Relaxed structures from a DFT study of Nb on Cu's site at the 1/2⟨110⟩ edge dislocation in Cu (Fm-3m)

They can include metastable forms and reference structures, such as a clean host or a free molecule. Learned potentials proposed many of the starting structures, and made any amorphous part.

The defect in the dipole's cell (Cu743Nb), relaxed in PBEsol with the first 502 atoms held:
744
Lattice="39.2928 0 0 0.0652 24.6673 2.1821 0 0 8.7284" pbc="T T T"
Cu 12.999 1.242 0.629
Cu 15.63 1.194 0.639
Cu 18.799 7.198 0.646
Cu 26.096 0.787 0.714
Cu 28.706 0.751 0.716
Cu 31.32 0.75 0.717
Cu 33.928 0.782 0.716
Cu 23.487 0.863 0.704
Cu 36.534 0.855 0.705
Cu 20.872 0.974 0.684
Cu 39.145 0.963 0.687
Cu 18.251 1.096 0.66
Cu 4.413 7.314 0.707
Cu 16.393 7.328 0.745
Cu 6.801 7.376 0.841
Cu 14.007 7.36 0.882
Cu 9.194 7.347 0.952
Cu 11.606 7.337 0.968
Cu 11.69 3.262 1.247
Cu 1.09 3.043 1.344
Cu 19.637 3.057 1.338
Cu 3.714 3.163 1.313
Cu 6.355 3.248 1.277
Cu 14.358 3.248 1.267
Cu 17.007 3.177 1.303
Cu 9.016 3.266 1.251
Cu 25.071 9.005 1.345
Cu 27.552 8.967 1.328
Cu 30.038 8.955 1.322
Cu 32.524 8.962 1.328
Cu 35.009 8.998 1.342
Cu 27.433 2.8 1.384
Cu 30.016 2.782 1.385
Cu 32.599 2.797 1.386
Cu 35.184 2.846 1.381
Cu 22.25 2.94 1.364
Cu 24.846 2.852 1.379
Cu 37.776 2.931 1.367
Cu 22.6 9.085 1.366
Cu 37.483 9.075 1.36
Cu 0.648 9.191 1.385
Cu 20.147 9.207 1.397
Cu 17.708 9.346 1.448
Cu 25.18 15.216 1.362
Cu 34.923 15.206 1.37
Cu 22.742 15.31 1.433
Cu 15.269 9.433 1.52
Cu 20.303 15.45 1.482
Cu 17.848 15.568 1.511
Cu 12.832 9.444 1.587
Cu 10.356 5.27 1.825
Cu 13.034 5.269 1.841
Cu 4.961 5.233 1.935
Cu 15.742 5.24 1.909
Cu 7.671 5.276 1.856
Cu 28.846 17.306 1.912
Cu 31.258 17.299 1.918
Cu 21.044 5.02 2.031
Cu 38.989 5.01 2.039
Cu 2.3 5.124 2.001
Cu 18.425 5.138 1.986
Cu 26.448 17.282 2.005
Cu 33.654 17.268 2.021
Cu 28.745 4.833 2.072
Cu 31.298 4.831 2.073
Cu 23.625 4.925 2.056
Cu 26.189 4.862 2.068
Cu 33.853 4.858 2.071
Cu 36.414 4.918 2.061
Cu 28.811 11.034 2.053
Cu 31.277 11.031 2.054
Cu 33.744 11.046 2.075
Cu 23.883 11.112 2.106
Cu 26.346 11.054 2.075
Cu 36.209 11.102 2.103
Cu 21.429 11.22 2.137
Cu 24.061 17.325 2.143
Cu 18.982 11.357 2.171
Cu 16.533 11.468 2.212
Cu 21.652 17.459 2.234
Cu 27.432 23.404 2.246
Cu 30.076 23.39 2.249
Cu 32.718 23.4 2.246
Cu 24.803 23.457 2.235
Cu 35.344 23.451 2.234
Cu 22.181 23.559 2.213
Cu 19.561 23.681 2.189
Cu 16.947 23.789 2.17
Cu 19.193 17.585 2.266
Cu 14.316 1.224 2.814
Cu 16.941 1.15 2.831
Cu 24.998 6.94 2.784
Cu 27.512 6.899 2.781
Cu 30.03 6.886 2.78
Cu 32.547 6.896 2.782
Cu 35.064 6.934 2.784
Cu 22.495 7.017 2.787
Cu 37.572 7.008 2.784
Cu 0.765 7.115 2.794
Cu 20.02 7.13 2.805
Cu 3.209 7.248 2.841
Cu 25.143 13.148 2.826
Cu 27.597 13.119 2.782
Cu 30.048 13.114 2.764
Cu 32.5 13.112 2.784
Cu 34.956 13.138 2.828
Cu 30.013 0.746 2.898
Cu 24.791 0.82 2.893
Cu 27.4 0.765 2.898
Cu 32.625 0.761 2.899
Cu 35.231 0.814 2.894
Cu 22.18 0.915 2.877
Cu 37.838 0.906 2.879
Cu 19.562 1.036 2.854
Cu 17.591 7.269 2.869
Cu 22.69 13.235 2.871
Cu 20.244 13.369 2.907
Cu 17.794 13.494 2.938
Cu 5.608 7.36 2.953
Cu 15.2 7.36 2.996
Cu 20.692 19.578 3.042
Cu 18.099 19.684 3.009
Cu 12.81 7.347 3.118
Cu 7.995 7.365 3.088
Cu 23.334 19.458 3.099
Cu 10.399 7.336 3.155
Cu 26.039 19.384 3.182
Cu 28.735 19.375 3.229
Cu 31.409 19.37 3.226
Cu 34.108 19.375 3.173
Cu 7.683 3.263 3.444
Cu 10.353 3.264 3.428
Cu 13.026 3.259 3.437
Cu 20.946 2.996 3.534
Cu 39.077 2.984 3.539
Cu 2.4 3.104 3.512
Cu 18.324 3.12 3.504
Cu 5.032 3.214 3.477
Cu 15.685 3.222 3.467
Cu 23.833 9.04 3.537
Cu 26.311 8.982 3.518
Cu 28.795 8.958 3.506
Cu 31.281 8.956 3.506
Cu 33.767 8.975 3.517
Cu 36.248 9.031 3.533
Cu 26.4 15.2 3.506
Cu 28.835 15.202 3.456
Cu 31.267 15.197 3.458
Cu 33.703 15.189 3.514
Cu 26.14 2.821 3.565
Cu 28.725 2.787 3.567
Cu 31.308 2.786 3.568
Cu 33.891 2.817 3.567
Cu 23.549 2.892 3.555
Cu 36.479 2.884 3.558
Cu 21.371 9.142 3.562
Cu 38.715 9.129 3.553
Cu 18.926 9.278 3.602
Cu 36.143 15.245 3.589
Cu 23.96 15.253 3.582
Cu 21.523 15.38 3.643
Cu 14.05 9.445 3.74
Cu 16.489 9.4 3.664
Cu 19.077 15.513 3.68
Cu 16.613 15.611 3.704
Cu 22.108 21.536 3.732
Cu 19.487 21.659 3.703
Cu 16.885 21.76 3.683
Cu 24.745 21.429 3.769
Cu 27.402 21.386 3.801
Cu 30.075 21.38 3.811
Cu 32.746 21.379 3.798
Cu 35.399 21.422 3.766
Cu 9.018 5.274 4.016
Cu 11.693 5.269 4.009
Cu 17.093 5.196 4.133
Cu 6.315 5.265 4.074
Cu 14.385 5.262 4.051
Cu 27.644 17.294 4.13
Cu 30.053 17.308 4.084
Cu 32.459 17.282 4.141
Cu 24.909 4.889 4.246
Cu 35.132 4.884 4.25
Cu 22.338 4.968 4.228
Cu 37.699 4.961 4.234
Cu 0.993 5.065 4.204
Cu 19.741 5.077 4.194
Cu 3.622 5.183 4.154
Cu 27.579 11.041 4.244
Cu 30.044 11.031 4.232
Cu 32.511 11.035 4.245
Cu 27.468 4.844 4.253
Cu 30.021 4.828 4.255
Cu 32.575 4.841 4.255
Cu 25.114 11.077 4.273
Cu 34.978 11.068 4.271
Cu 37.438 11.149 4.3
Cu 22.654 11.16 4.304
Cu 20.205 11.288 4.336
Cu 25.255 17.287 4.257
Cu 34.846 17.277 4.274
Cu 15.642 23.831 4.346
Cu 17.758 11.419 4.373
Cu 15.305 11.501 4.418
Cu 22.862 17.388 4.38
Cu 20.428 17.526 4.438
Cu 26.115 23.425 4.424
Cu 28.753 23.394 4.43
Cu 31.399 23.391 4.43
Cu 34.033 23.419 4.424
Cu 23.492 23.503 4.407
Cu 36.653 23.495 4.406
Cu 20.87 23.62 4.383
Cu 18.253 23.739 4.361
Cu 17.949 17.636 4.453
Cu 20.872 0.974 5.048
Cu 18.251 1.096 5.024
Cu 12.999 1.242 4.993
Cu 15.63 1.194 5.003
Cu 26.254 6.915 4.964
Cu 28.771 6.889 4.962
Cu 31.288 6.888 4.963
Cu 33.806 6.911 4.966
Cu 23.744 6.974 4.967
Cu 36.32 6.966 4.966
Cu 21.253 7.069 4.975
Cu 38.819 7.058 4.969
Cu 1.993 7.179 4.992
Cu 18.799 7.198 5.011
Cu 26.37 13.128 4.984
Cu 28.823 13.116 4.951
Cu 31.274 13.112 4.952
Cu 33.728 13.119 4.987
Cu 23.916 13.183 5.031
Cu 36.183 13.174 5.033
Cu 26.096 0.787 5.079
Cu 28.706 0.751 5.08
Cu 31.32 0.75 5.081
Cu 33.928 0.782 5.08
Cu 23.487 0.863 5.068
Cu 36.534 0.855 5.07
Cu 39.145 0.963 5.051
Cu 4.413 7.314 5.071
Cu 16.393 7.328 5.109
Cu 21.467 13.3 5.072
Cu 19.02 13.436 5.105
Cu 16.565 13.54 5.136
Cu 6.801 7.376 5.206
Cu 14.007 7.36 5.246
Cu 22.005 19.517 5.248
Cu 19.391 19.634 5.205
Cu 16.812 19.727 5.182
Cu 9.194 7.347 5.316
Cu 11.606 7.337 5.332
Cu 24.681 19.411 5.322
Cu 35.464 19.403 5.313
Cu 27.392 19.376 5.395
Cu 30.071 19.374 5.415
Cu 32.754 19.367 5.389
Cu 6.355 3.248 5.641
Cu 14.358 3.248 5.632
Cu 9.016 3.266 5.615
Cu 11.69 3.262 5.612
Cu 30.051 15.202 5.632
Cu 27.433 2.8 5.749
Cu 35.184 2.846 5.746
Cu 22.25 2.94 5.728
Cu 24.846 2.852 5.743
Cu 37.776 2.931 5.731
Cu 1.09 3.043 5.708
Cu 19.637 3.057 5.702
Cu 3.714 3.163 5.677
Cu 17.007 3.177 5.668
Cu 25.071 9.005 5.709
Cu 27.552 8.967 5.693
Cu 30.038 8.955 5.686
Cu 32.524 8.962 5.692
Cu 35.009 8.998 5.707
Cu 22.6 9.085 5.73
Cu 37.483 9.075 5.724
Cu 25.18 15.216 5.727
Cu 27.619 15.199 5.657
Cu 32.484 15.189 5.662
Cu 34.923 15.206 5.734
Cu 30.016 2.782 5.75
Cu 32.599 2.797 5.75
Cu 0.648 9.191 5.75
Cu 20.147 9.207 5.761
Cu 17.708 9.346 5.812
Cu 22.742 15.31 5.798
Cu 20.303 15.45 5.846
Cu 15.269 9.433 5.884
Cu 17.848 15.568 5.875
Cu 23.424 21.477 5.933
Cu 20.795 21.598 5.898
Cu 18.184 21.713 5.874
Cu 12.832 9.444 5.951
Cu 26.071 21.399 5.969
Cu 28.737 21.382 5.991
Cu 31.411 21.378 5.99
Cu 34.075 21.391 5.966
Cu 7.671 5.276 6.22
Cu 10.356 5.27 6.189
Cu 13.034 5.268 6.205
Cu 18.425 5.138 6.35
Cu 4.961 5.233 6.299
Cu 15.742 5.24 6.273
Cu 28.846 17.306 6.276
Cu 31.258 17.299 6.282
Cu 28.745 4.833 6.436
Cu 31.298 4.831 6.437
Cu 23.625 4.925 6.421
Cu 26.189 4.862 6.432
Cu 33.853 4.858 6.435
Cu 36.414 4.918 6.425
Cu 21.044 5.02 6.395
Cu 38.989 5.01 6.403
Cu 2.3 5.124 6.365
Cu 28.811 11.034 6.417
Cu 31.277 11.031 6.418
Cu 33.744 11.046 6.439
Cu 26.346 11.054 6.439
Cu 26.448 17.282 6.369
Cu 33.654 17.268 6.385
Cu 23.883 11.112 6.471
Cu 36.209 11.102 6.468
Cu 21.429 11.22 6.501
Cu 18.982 11.357 6.535
Cu 24.061 17.325 6.507
Cu 16.947 23.789 6.534
Cu 16.533 11.468 6.577
Cu 21.652 17.459 6.599
Cu 19.193 17.585 6.631
Cu 27.432 23.404 6.61
Cu 30.076 23.39 6.613
Cu 32.718 23.4 6.61
Cu 24.803 23.457 6.599
Cu 35.344 23.451 6.598
Cu 22.181 23.559 6.577
Cu 19.561 23.681 6.553
Cu 24.998 6.94 7.148
Cu 27.512 6.899 7.145
Cu 30.03 6.886 7.144
Cu 32.547 6.896 7.146
Cu 35.064 6.934 7.148
Cu 37.572 7.008 7.148
Cu 27.597 13.119 7.146
Cu 30.049 13.114 7.128
Cu 32.5 13.112 7.148
Cu 22.18 0.915 7.241
Cu 37.838 0.906 7.243
Cu 19.562 1.036 7.218
Cu 14.316 1.224 7.178
Cu 16.941 1.15 7.195
Cu 22.495 7.017 7.151
Cu 0.765 7.115 7.157
Cu 20.02 7.13 7.168
Cu 3.209 7.248 7.204
Cu 17.591 7.269 7.233
Cu 25.143 13.148 7.19
Cu 34.956 13.138 7.192
Cu 22.69 13.235 7.235
Cu 30.013 0.746 7.262
Cu 24.791 0.82 7.256
Cu 27.4 0.765 7.262
Cu 32.625 0.761 7.263
Cu 35.231 0.814 7.258
Cu 5.608 7.36 7.316
Cu 20.244 13.369 7.271
Cu 17.794 13.494 7.303
Cu 15.2 7.36 7.36
Cu 20.692 19.578 7.406
Cu 18.099 19.684 7.374
Cu 10.399 7.336 7.519
Cu 12.809 7.347 7.482
Cu 7.995 7.365 7.452
Cu 26.039 19.384 7.546
Cu 34.108 19.375 7.537
Cu 23.334 19.458 7.463
Cu 28.735 19.375 7.593
Cu 31.409 19.37 7.59
Cu 5.032 3.214 7.841
Cu 15.685 3.222 7.83
Cu 7.683 3.263 7.808
Cu 10.353 3.264 7.792
Cu 13.026 3.259 7.801
Cu 28.835 15.202 7.82
Cu 31.267 15.197 7.823
Cu 26.14 2.821 7.929
Cu 28.725 2.787 7.931
Cu 31.308 2.786 7.932
Cu 33.891 2.817 7.931
Cu 23.549 2.892 7.919
Cu 36.479 2.884 7.921
Cu 20.946 2.996 7.898
Cu 39.077 2.984 7.902
Cu 2.4 3.104 7.875
Cu 18.324 3.12 7.868
Cu 23.833 9.04 7.901
Cu 26.311 8.982 7.882
Cu 28.795 8.958 7.869
Cu 31.281 8.956 7.869
Cu 33.767 8.975 7.881
Cu 36.248 9.031 7.896
Cu 21.371 9.142 7.926
Cu 38.715 9.129 7.917
Cu 26.4 15.2 7.871
Cu 33.703 15.189 7.878
Cu 23.96 15.253 7.947
Cu 18.926 9.278 7.965
Cu 16.489 9.4 8.028
Cu 36.143 15.245 7.954
Cu 21.523 15.379 8.007
Cu 19.077 15.513 8.045
Cu 16.885 21.76 8.048
Cu 14.05 9.445 8.104
Cu 16.613 15.611 8.069
Cu 24.745 21.429 8.134
Cu 35.399 21.422 8.13
Cu 22.108 21.536 8.097
Cu 19.487 21.659 8.067
Cu 27.402 21.386 8.165
Cu 30.075 21.38 8.176
Cu 32.746 21.379 8.162
Cu 6.315 5.265 8.438
Cu 9.018 5.274 8.38
Cu 11.693 5.269 8.373
Cu 14.385 5.262 8.414
Cu 30.053 17.308 8.448
Cu 3.622 5.183 8.518
Cu 17.093 5.196 8.497
Cu 27.644 17.294 8.494
Cu 32.459 17.282 8.506
Cu 27.468 4.844 8.616
Cu 30.021 4.828 8.618
Cu 32.575 4.841 8.619
Cu 24.909 4.889 8.609
Cu 35.132 4.884 8.613
Cu 22.338 4.968 8.592
Cu 37.699 4.961 8.597
Cu 0.993 5.065 8.568
Cu 19.741 5.077 8.558
Cu 27.579 11.041 8.608
Cu 30.044 11.031 8.596
Cu 32.511 11.035 8.608
Cu 25.114 11.077 8.637
Cu 34.978 11.068 8.635
Cu 25.255 17.287 8.622
Cu 34.846 17.277 8.638
Cu 37.438 11.149 8.663
Cu 22.654 11.16 8.668
Cu 20.205 11.288 8.699
Cu 17.758 11.419 8.737
Cu 22.862 17.388 8.744
Cu 20.87 23.62 8.748
Cu 18.253 23.739 8.725
Cu 15.642 23.831 8.711
Cu 15.305 11.501 8.782
Cu 20.428 17.526 8.803
Cu 17.949 17.636 8.818
Cu 26.115 23.425 8.789
Cu 28.753 23.394 8.795
Cu 31.399 23.391 8.795
Cu 34.033 23.419 8.789
Cu 23.492 23.503 8.771
Cu 36.653 23.495 8.771
Cu 26.254 6.915 9.328
Cu 28.771 6.889 9.326
Cu 31.288 6.888 9.327
Cu 33.806 6.911 9.329
Cu 23.744 6.974 9.331
Cu 36.32 6.966 9.33
Cu 21.253 7.069 9.338
Cu 38.819 7.058 9.332
Cu 26.37 13.128 9.349
Cu 28.823 13.116 9.315
Cu 31.274 13.112 9.317
Cu 1.993 7.179 9.356
Cu 33.728 13.119 9.352
Cu 23.916 13.183 9.396
Cu 36.183 13.174 9.398
Cu 21.467 13.3 9.436
Cu 19.02 13.436 9.47
Cu 16.565 13.54 9.501
Cu 16.812 19.727 9.546
Cu 22.005 19.517 9.613
Cu 19.391 19.634 9.57
Cu 24.681 19.411 9.687
Cu 35.464 19.403 9.677
Cu 27.392 19.376 9.76
Cu 30.071 19.374 9.78
Cu 32.754 19.367 9.753
Cu 27.619 15.199 10.022
Cu 30.051 15.202 9.997
Cu 32.484 15.189 10.027
Cu 18.184 21.713 10.239
Cu 26.071 21.399 10.334
Cu 34.075 21.391 10.331
Cu 23.424 21.477 10.297
Cu 20.795 21.598 10.263
Cu 28.737 21.382 10.356
Cu 31.411 21.378 10.355
Cu 5.089 1.187 0.64
Cu 7.713 1.243 0.627
Cu 10.354 1.256 0.625
Cu 2.469 1.085 0.664
Cu 3.088 9.327 1.432
Cu 37.358 15.302 1.439
Cu 5.526 9.429 1.5
Cu 0.503 15.438 1.485
Cu 2.958 15.558 1.512
Cu 15.379 15.643 1.531
Cu 12.9 15.677 1.545
Cu 10.4 9.44 1.608
Cu 7.967 9.451 1.574
Cu 5.434 15.634 1.551
Cu 7.926 15.674 1.566
Cu 10.414 15.688 1.552
Cu 38.663 11.206 2.131
Cu 6.505 23.869 2.145
Cu 1.817 11.342 2.163
Cu 4.265 11.457 2.207
Cu 36.038 17.319 2.158
Cu 38.447 17.452 2.245
Cu 37.96 23.552 2.214
Cu 1.284 23.671 2.192
Cu 3.898 23.783 2.167
Cu 9.115 23.897 2.154
Cu 11.73 23.895 2.161
Cu 14.341 23.865 2.162
Cu 6.721 11.506 2.262
Cu 9.175 11.528 2.289
Cu 11.626 11.528 2.29
Cu 14.079 11.516 2.259
Cu 1.612 17.576 2.272
Cu 4.083 17.669 2.277
Cu 6.637 17.729 2.275
Cu 14.198 17.732 2.276
Cu 16.702 17.677 2.273
Cu 9.196 17.755 2.278
Cu 11.686 17.756 2.278
Cu 3.779 1.139 2.833
Cu 6.399 1.224 2.812
Cu 9.031 1.253 2.806
Cu 11.678 1.252 2.808
Cu 1.159 1.023 2.857
Cu 37.406 13.225 2.871
Cu 0.557 13.355 2.904
Cu 3.006 13.48 2.937
Cu 5.469 13.565 2.977
Cu 7.938 13.602 3.003
Cu 10.408 13.608 3.007
Cu 12.873 13.602 2.994
Cu 15.336 13.571 2.969
Cu 0.139 19.569 3.041
Cu 2.729 19.675 3.011
Cu 5.302 19.758 2.97
Cu 7.869 19.805 2.965
Cu 10.426 19.817 2.988
Cu 12.98 19.805 2.99
Cu 15.534 19.761 2.994
Cu 36.802 19.451 3.093
Cu 1.868 9.256 3.586
Cu 4.307 9.385 3.646
Cu 38.574 15.369 3.647
Cu 6.544 21.845 3.642
Cu 6.747 9.443 3.724
Cu 1.722 15.499 3.682
Cu 4.185 15.594 3.703
Cu 6.679 15.661 3.738
Cu 9.18 15.676 3.732
Cu 11.663 15.682 3.731
Cu 14.141 15.663 3.721
Cu 38.029 21.529 3.732
Cu 1.355 21.648 3.704
Cu 3.957 21.752 3.677
Cu 14.299 21.829 3.676
Cu 9.128 21.858 3.666
Cu 11.713 21.858 3.674
Cu 9.184 9.444 3.78
Cu 11.618 9.435 3.784
Cu 0.593 11.273 4.329
Cu 5.203 23.827 4.339
Cu 7.809 23.884 4.333
Cu 10.42 23.899 4.339
Cu 13.034 23.883 4.342
Cu 3.035 11.393 4.363
Cu 5.491 11.489 4.411
Cu 37.237 17.383 4.393
Cu 0.377 17.516 4.442
Cu 5.346 17.7 4.407
Cu 7.929 17.742 4.406
Cu 39.271 23.609 4.384
Cu 2.594 23.729 4.36
Cu 7.949 11.52 4.456
Cu 10.407 11.514 4.474
Cu 12.852 11.524 4.46
Cu 2.845 17.623 4.463
Cu 12.943 17.746 4.455
Cu 15.449 17.709 4.457
Cu 10.441 17.754 4.466
Cu 2.469 1.085 5.027
Cu 5.088 1.189 5.004
Cu 7.713 1.245 4.991
Cu 10.355 1.257 4.989
Cu 38.629 13.289 5.071
Cu 1.778 13.42 5.104
Cu 4.224 13.502 5.13
Cu 6.585 19.831 5.127
Cu 6.703 13.568 5.169
Cu 9.185 13.58 5.182
Cu 11.642 13.605 5.186
Cu 14.104 13.592 5.166
Cu 38.127 19.51 5.244
Cu 1.442 19.624 5.204
Cu 4.024 19.717 5.178
Cu 9.141 19.81 5.165
Cu 11.699 19.813 5.169
Cu 14.255 19.787 5.172
Cu 3.089 9.326 5.797
Cu 37.358 15.302 5.803
Cu 5.247 21.807 5.85
Cu 7.841 21.861 5.844
Cu 5.526 9.427 5.865
Cu 7.967 9.45 5.939
Cu 0.5 15.438 5.851
Cu 2.948 15.55 5.875
Cu 5.409 15.584 5.883
Cu 7.951 15.625 5.9
Cu 15.379 15.642 5.895
Cu 10.424 15.68 5.914
Cu 12.902 15.677 5.911
Cu 36.715 21.471 5.931
Cu 39.339 21.59 5.897
Cu 2.657 21.704 5.871
Cu 13.007 21.849 5.854
Cu 15.592 21.8 5.861
Cu 10.421 21.863 5.852
Cu 10.4 9.439 5.974
Cu 38.664 11.207 6.496
Cu 1.817 11.34 6.529
Cu 36.031 17.318 6.522
Cu 3.897 23.785 6.533
Cu 6.506 23.868 6.517
Cu 9.116 23.9 6.519
Cu 11.729 23.896 6.522
Cu 14.339 23.863 6.525
Cu 4.265 11.454 6.571
Cu 6.72 11.508 6.62
Cu 14.079 11.517 6.624
Cu 38.435 17.452 6.608
Cu 1.58 17.576 6.637
Cu 4.055 17.67 6.64
Nb 6.638 17.732 6.642
Cu 14.208 17.732 6.64
Cu 16.708 17.677 6.637
Cu 9.223 17.757 6.641
Cu 11.718 17.756 6.642
Cu 37.961 23.551 6.577
Cu 1.286 23.671 6.553
Cu 9.176 11.524 6.654
Cu 11.626 11.526 6.655
Cu 1.154 1.029 7.225
Cu 3.779 1.141 7.197
Cu 6.399 1.228 7.175
Cu 9.03 1.255 7.171
Cu 11.683 1.258 7.176
Cu 37.407 13.226 7.235
Cu 0.56 13.356 7.272
Cu 3.01 13.483 7.302
Cu 5.469 13.551 7.34
Cu 15.335 13.571 7.333
Cu 7.939 13.587 7.367
Cu 10.404 13.611 7.372
Cu 12.871 13.603 7.362
Cu 0.137 19.569 7.404
Cu 2.715 19.683 7.375
Cu 5.263 19.807 7.371
Cu 10.44 19.826 7.353
Cu 12.982 19.806 7.352
Cu 15.534 19.762 7.358
Cu 7.905 19.86 7.366
Cu 36.802 19.45 7.456
Cu 1.869 9.258 7.952
Cu 4.307 9.387 8.011
Cu 38.576 15.371 8.012
Cu 1.731 15.504 8.048
Cu 6.544 21.843 8.028
Cu 14.299 21.829 8.04
Cu 9.154 21.892 8.042
Cu 11.72 21.865 8.038
Cu 6.747 9.447 8.087
Cu 9.184 9.446 8.145
Cu 4.201 15.608 8.071
Cu 6.68 15.612 8.127
Cu 9.164 15.69 8.099
Cu 11.654 15.687 8.097
Cu 14.139 15.664 8.086
Cu 38.029 21.528 8.096
Cu 1.346 21.654 8.068
Cu 3.929 21.782 8.053
Cu 11.616 9.44 8.151
Cu 0.596 11.274 8.694
Cu 3.04 11.404 8.731
Cu 39.269 23.611 8.749
Cu 2.581 23.743 8.73
Cu 5.201 23.83 8.705
Cu 7.81 23.887 8.699
Cu 10.433 23.915 8.709
Cu 13.036 23.885 8.707
Cu 5.492 11.493 8.778
Cu 7.948 11.524 8.824
Cu 10.401 11.528 8.841
Cu 12.85 11.526 8.825
Cu 37.238 17.383 8.757
Cu 0.376 17.518 8.814
Cu 2.844 17.631 8.817
Cu 12.944 17.748 8.828
Cu 15.45 17.71 8.82
Cu 10.442 17.763 8.819
Cu 5.343 17.706 8.875
Cu 7.931 17.75 8.875
Cu 38.63 13.289 9.435
Cu 1.785 13.426 9.468
Cu 4.24 13.532 9.502
Cu 11.636 13.611 9.55
Cu 14.103 13.592 9.529
Cu 4.002 19.728 9.549
Cu 6.587 19.783 9.514
Cu 9.162 19.823 9.536
Cu 11.709 19.818 9.536
Cu 14.257 19.788 9.537
Cu 6.704 13.566 9.554
Cu 9.17 13.611 9.553
Cu 38.123 19.51 9.61
Cu 1.431 19.628 9.572
Cu 2.649 21.708 10.239
Cu 5.249 21.794 10.21
Cu 7.839 21.847 10.205
Cu 15.592 21.801 10.225
Cu 10.429 21.867 10.219
Cu 13.01 21.851 10.223
Cu 36.714 21.471 10.295
Cu 39.336 21.592 10.266
